Relaxed structures: P-3m1 AgScSe2(0001) on P-3m1 SrMg2As2(0001)

4 cells of AgScSe2(0001) on 3 of SrMg2As2(0001), with [2-1-10] along [1-100]; the film is strained by −1.9% and −1.9% in the plane and +1.8% along its normal. The learned potential PET-MAD placed the film on the substrate, for up to three pairs of terminations. DFT then relaxed up to 6 Å on each side of the interface, with the rest of the substrate held and the rest of the film rigid, and the same atoms of each slab alone.

The interface (16 Ag, 18 As, 18 Mg, 16 Sc, 32 Se and 9 Sr atoms), relaxed in r2SCAN+rVV10:
109
Lattice="0 7.6245 0 -6.603 -3.8122 0 0 0 60.48" pbc="T T F"
Mg -4.406 -2.538 6.508
Mg -2.205 1.274 6.508
Mg -0.004 5.087 6.508
As -2.204 -1.269 7.094
As -4.405 2.544 7.094
As -0.003 2.544 7.094
Sr -6.602 -3.808 9.105
Sr -4.401 0.004 9.105
Sr -2.2 3.816 9.105
As -4.402 -2.542 11.024
As -2.201 1.271 11.024
As 0 5.083 11.024
Mg -2.201 -1.271 11.83
Mg -4.402 2.541 11.83
Mg 0 2.542 11.83
Mg -4.402 -2.542 13.729
Mg -2.201 1.271 13.729
Mg 0 5.083 13.729
As -2.201 -1.271 14.535
As -4.402 2.541 14.535
As 0 2.542 14.535
Sr -4.402 0 16.474
Sr 0 0 16.474
Sr -2.201 3.812 16.474
As -4.402 -2.542 18.412
As -2.201 1.271 18.412
As 0 5.083 18.412
Mg -2.201 -1.271 19.219
Mg -4.402 2.541 19.219
Mg 0 2.542 19.219
Mg -4.402 -2.542 21.117
Mg -2.201 1.271 21.117
Mg 0 5.083 21.117
As -2.197 -1.269 21.927
As -4.407 2.542 21.924
As -0.001 2.537 21.921
Sr -4.418 -0.013 23.817
Sr -2.188 3.79 23.838
Sr -6.602 -3.782 23.869
As -4.216 4.983 25.832
As -0.092 5.155 25.791
As -2.37 1.299 25.882
Mg -2.203 -1.185 26.898
Ag -5.105 -0.409 26.894
Mg -4.569 2.531 26.879
Ag -6.581 -2.876 26.971
Mg -1.434 3.403 27.391
Se -1.588 5.342 29.341
Se -1.514 1.553 29.438
Se -4.857 3.4 29.394
Se -4.838 -0.364 29.485
Sc -5.952 1.528 30.944
Sc -5.937 -2.28 30.957
Sc -2.658 -0.362 30.958
Sc -2.667 3.432 30.958
Se -3.752 1.533 32.517
Se -0.457 3.447 32.513
Se -3.743 5.342 32.517
Se -0.452 7.245 32.503
Ag -5.954 -2.281 34.29
Ag -2.653 -0.375 34.29
Ag -5.954 1.532 34.29
Ag -2.653 3.438 34.29
Se -4.854 -0.375 36.083
Se -1.553 1.531 36.083
Se -4.854 3.437 36.083
Se -1.553 5.343 36.083
Sc -5.955 -2.282 37.645
Sc -2.654 -0.376 37.645
Sc -5.955 1.53 37.645
Sc -2.654 3.437 37.645
Se -3.754 1.531 39.208
Se -0.453 3.437 39.208
Se -3.754 5.343 39.208
Se -0.453 7.249 39.208
Ag -5.954 -2.281 41
Ag -2.653 -0.375 41
Ag -5.954 1.532 41
Ag -2.653 3.438 41
Se -4.854 -0.375 42.793
Se -1.553 1.531 42.793
Se -4.854 3.437 42.793
Se -1.553 5.343 42.793
Sc -5.955 -2.282 44.355
Sc -2.654 -0.376 44.355
Sc -5.955 1.53 44.355
Sc -2.654 3.437 44.355
Se -3.754 1.531 45.918
Se -0.453 3.437 45.918
Se -3.754 5.343 45.918
Se -0.453 7.249 45.918
Ag -5.954 -2.281 47.71
Ag -2.653 -0.375 47.71
Ag -5.954 1.532 47.71
Ag -2.653 3.438 47.71
Se -4.857 -0.374 49.532
Se -1.556 1.533 49.473
Se -4.857 3.438 49.532
Se -1.556 5.345 49.473
Sc -2.615 -0.373 51.019
Sc -2.615 3.439 51.019
Sc -6.005 -2.277 51.077
Sc -6.005 1.535 51.077
Se -3.809 1.537 52.619
Se -0.398 3.44 52.622
Se -3.809 5.349 52.619
Se -0.398 7.252 52.622
Ag -2.618 -0.363 53.982
Ag -2.618 3.449 53.982

The strained slab of P-3m1 AgScSe2(0001) alone (16 Ag, 16 Sc and 32 Se atoms), relaxed in r2SCAN+rVV10:
64
Lattice="0 7.6245 0 -6.603 -3.8122 0 0 0 40.32" pbc="T T F"
Ag -6.006 -2.279 7.169
Ag -6.006 1.533 7.169
Se -4.811 -0.373 8.543
Se -1.607 1.532 8.545
Se -4.811 3.439 8.543
Se -1.607 5.344 8.545
Sc -5.995 -2.28 10.146
Sc -2.621 -0.374 10.078
Sc -5.995 1.532 10.146
Sc -2.621 3.438 10.078
Se -3.757 1.532 11.639
Se -3.757 5.344 11.639
Se -0.459 3.438 11.696
Se -0.459 7.251 11.696
Ag -5.962 -2.28 13.45
Ag -2.661 -0.374 13.45
Ag -5.962 1.532 13.45
Ag -2.661 3.438 13.45
Se -4.862 -0.375 15.242
Se -1.561 1.531 15.242
Se -4.862 3.438 15.242
Se -1.561 5.344 15.242
Sc -5.963 -2.282 16.805
Sc -2.662 -0.375 16.805
Sc -5.963 1.531 16.805
Sc -2.662 3.437 16.805
Se -3.762 1.531 18.367
Se -0.461 3.437 18.367
Se -3.762 5.343 18.367
Se -0.461 7.249 18.367
Ag -5.962 -2.28 20.16
Ag -2.661 -0.374 20.16
Ag -5.962 1.532 20.16
Ag -2.661 3.438 20.16
Se -4.862 -0.375 21.952
Se -1.561 1.531 21.952
Se -4.862 3.438 21.952
Se -1.561 5.344 21.952
Sc -5.963 -2.282 23.515
Sc -2.662 -0.375 23.515
Sc -5.963 1.531 23.515
Sc -2.662 3.437 23.515
Se -3.762 1.531 25.077
Se -0.461 3.437 25.077
Se -3.762 5.343 25.077
Se -0.461 7.249 25.077
Ag -5.962 -2.28 26.87
Ag -2.661 -0.374 26.87
Ag -5.962 1.532 26.87
Ag -2.661 3.438 26.87
Se -1.564 1.533 28.632
Se -1.564 5.345 28.632
Se -4.865 -0.373 28.691
Se -4.865 3.439 28.691
Sc -6.013 -2.277 30.237
Sc -2.623 -0.373 30.179
Sc -6.013 1.536 30.237
Sc -2.623 3.44 30.179
Se -3.817 1.537 31.779
Se -0.406 3.44 31.782
Se -3.817 5.349 31.779
Se -0.406 7.253 31.782
Ag -2.627 -0.363 33.141
Ag -2.627 3.449 33.141
